Relaxed point defects in InAl2P3 (Cc)

Each is one defect in a periodic cell, named by the atoms that it adds and removes. Nearby atoms may have rearranged, and its site needn't be the most stable one. Unless it was free, the lattice is the bulk crystal's, which may come from another functional.

One interstitial H atom (Al12HIn6P18, net moment 1 μB), relaxed in r2SCAN with the lattice free:
37
Lattice="-1.1724 -5.9834 -6.4925 -1.1702 5.9745 -6.4847 6.8132 -0.0116 -19.4588" pbc="T T T"
P 4.704 1.4 -30.029
P 3.394 -1.123 -26.645
In 5.618 -5 -26.054
Al 5.636 -1.019 -25.922
Al 5.642 2.919 -25.926
P 5.53 -0.948 -23.535
P 5.728 2.855 -23.543
P 2.251 1.108 -23.4
Al 4.466 -2.882 -22.654
Al 4.498 1.014 -22.696
In 4.544 4.98 -22.708
P 4.573 -2.871 -20.277
P 4.37 0.971 -20.314
P 1.11 -1.126 -20.154
In 3.362 -4.967 -19.445
Al 3.356 -1.003 -19.434
Al 3.378 2.951 -19.434
P 3.282 -0.971 -17.06
P 3.438 2.856 -17.041
P -0.015 1.103 -16.91
Al 2.27 -2.932 -16.196
Al 2.232 0.983 -16.198
In 2.237 4.947 -16.194
P 2.319 -2.863 -13.804
P 2.132 0.978 -13.819
P -1.145 -1.15 -13.686
In 1.105 -4.951 -12.956
Al 1.104 -0.993 -12.967
Al 1.097 2.936 -12.95
H -1.415 2.595 -11.122
P 1.009 -0.99 -10.586
P 1.228 2.865 -10.554
Al -0.03 -2.947 -9.727
Al 0.05 0.984 -9.684
In -0.033 4.935 -9.729
P 0.04 -2.865 -7.346
P -0.133 0.963 -7.318
